Relaxed structures: Fm-3m BaF2(110) on F-43m BN(110)

1 cell of BaF2(110) on 3 of BN(110), with [1-10] along [1-1-2]; the film is strained by +1.6% and +1.6% in the plane and −1.3% along its normal. The learned potential PET-MAD placed the film on the substrate, for up to three pairs of terminations. DFT then relaxed up to 6 Å on each side of the interface, with the rest of the substrate held and the rest of the film rigid, and the same atoms of each slab alone.

The strained slab of Fm-3m BaF2(110) alone (9 Ba and 18 F atoms), relaxed in r2SCAN+rVV10:
27
Lattice="2.5531 3.6106 0 -5.1061 3.6106 0 0 0 30.24" pbc="T T F"
F 0.04 0.681 6.565
F -2.736 2.644 6.565
Ba -2.624 5.269 6.647
Ba -1.35 1.661 8.579
F 1.2 2.567 8.668
F -1.341 4.367 8.67
F -0.063 0.754 10.807
F -2.634 2.57 10.804
Ba -2.63 5.27 10.838
Ba -1.353 1.662 12.973
F 1.188 2.575 12.973
F -1.339 4.361 12.972
F -0.062 0.75 15.12
F -2.642 2.575 15.121
Ba -2.629 5.273 15.121
Ba -1.353 1.662 17.269
F 1.188 2.575 17.269
F -1.339 4.361 17.268
F -0.063 0.753 19.436
F -2.634 2.57 19.438
Ba -2.629 5.272 19.404
F 1.198 2.567 21.575
F -1.345 4.368 21.573
Ba -1.353 1.661 21.66
Ba -2.627 5.27 23.593
F 0.037 0.682 23.675
F -2.738 2.643 23.674
